Relaxed point defects in Mg2Zr6N9 (C2/m)

Each is one defect in a periodic cell, named by the atoms that it adds and removes. Nearby atoms may have rearranged, and its site needn't be the most stable one. Unless it was free, the lattice is the bulk crystal's, which may come from another functional.

One interstitial He atom (HeMg2N9Zr6), relaxed in r2SCAN with the lattice free:
18
Lattice="5.5028 0 -0.0644 -8.2543 -4.905 0.0965 -5.3709 0 -7.7876" pbc="T T T"
N -6.274 -1.818 -6.451
N -3.346 0 -6.455
N -9.025 -3.087 -6.419
Zr -7.174 -3.317 -5.218
Zr -4.423 -1.588 -5.25
Mg -1.637 0 -5.245
N 0.143 0 -3.96
N -5.36 -3.189 -3.895
N -2.608 -1.716 -3.927
Mg 1.923 0 -2.674
Zr -3.546 -3.317 -2.573
Zr -0.794 -1.588 -2.605
N 3.632 0 -1.464
N -1.695 -3.087 -1.372
N 1.057 -1.818 -1.404
Zr -5.426 -3.327 0.031
Zr -2.675 -1.578 -0.001
He 0.077 0 -0.034
